Relaxed structures: R-3m PdCoO2(0001) on Fm-3m Au(111)

1 cell of PdCoO2(0001) on 1 of Au(111), with [11-20] along [10-1]; the film is strained by +3.2% and +3.2% in the plane and −1.1% along its normal. The learned potential PET-MAD placed the film on the substrate, for up to three pairs of terminations. DFT then relaxed up to 6 Å on each side of the interface, with the rest of the substrate held and the rest of the film rigid, and the same atoms of each slab alone.

The strained slab of R-3m PdCoO2(0001) alone (2 Co, 4 O and 2 Pd atoms), relaxed in r2SCAN+rVV10:
8
Lattice="2.9074 0 0 -1.4537 2.5178 0 0 0 23.04" pbc="T T F"
Pd 1.476 0.848 6.725
O 1.475 0.836 8.746
Co -1.433 2.515 9.668
O 0.02 1.676 10.593
Pd 0.017 1.677 12.591
O 0.014 1.68 14.557
Co 1.467 0.843 15.503
O 0.014 0.004 16.333
